Relaxed surfaces of NaSc3S4 (P63/mmc)

Miller indices refer to the conventional cell with roughly a = 3.7 Å, c = 25.5 Å. A slab's termination, or an adsorbate's site, needn't be the most stable one. Unless it was free, the lattice is the bulk crystal's, which may come from another functional.

A (0001) slab (2 Na, 8 S and 6 Sc atoms), relaxed in r2SCAN with the first 10 atoms held:
16
Lattice="3.7151 0 0 -1.8576 3.2174 0 0 0 38.3449" pbc="T T F"
S 1.858 1.072 12.294
Sc 0 0 13.789
S 0 2.145 15.284
Sc 1.858 1.072 16.798
S 0 0 18.217
Na 0 2.145 20.128
S 0 0 22.039
Sc 1.858 1.072 23.458
S 0 2.145 24.972
Sc 0 0 26.467
Na 1.858 1.072 7.615
S 0 0 9.342
Sc 0 2.145 10.807
S 1.858 1.072 28.005
Sc 0 2.145 29.711
S 0 0 30.934
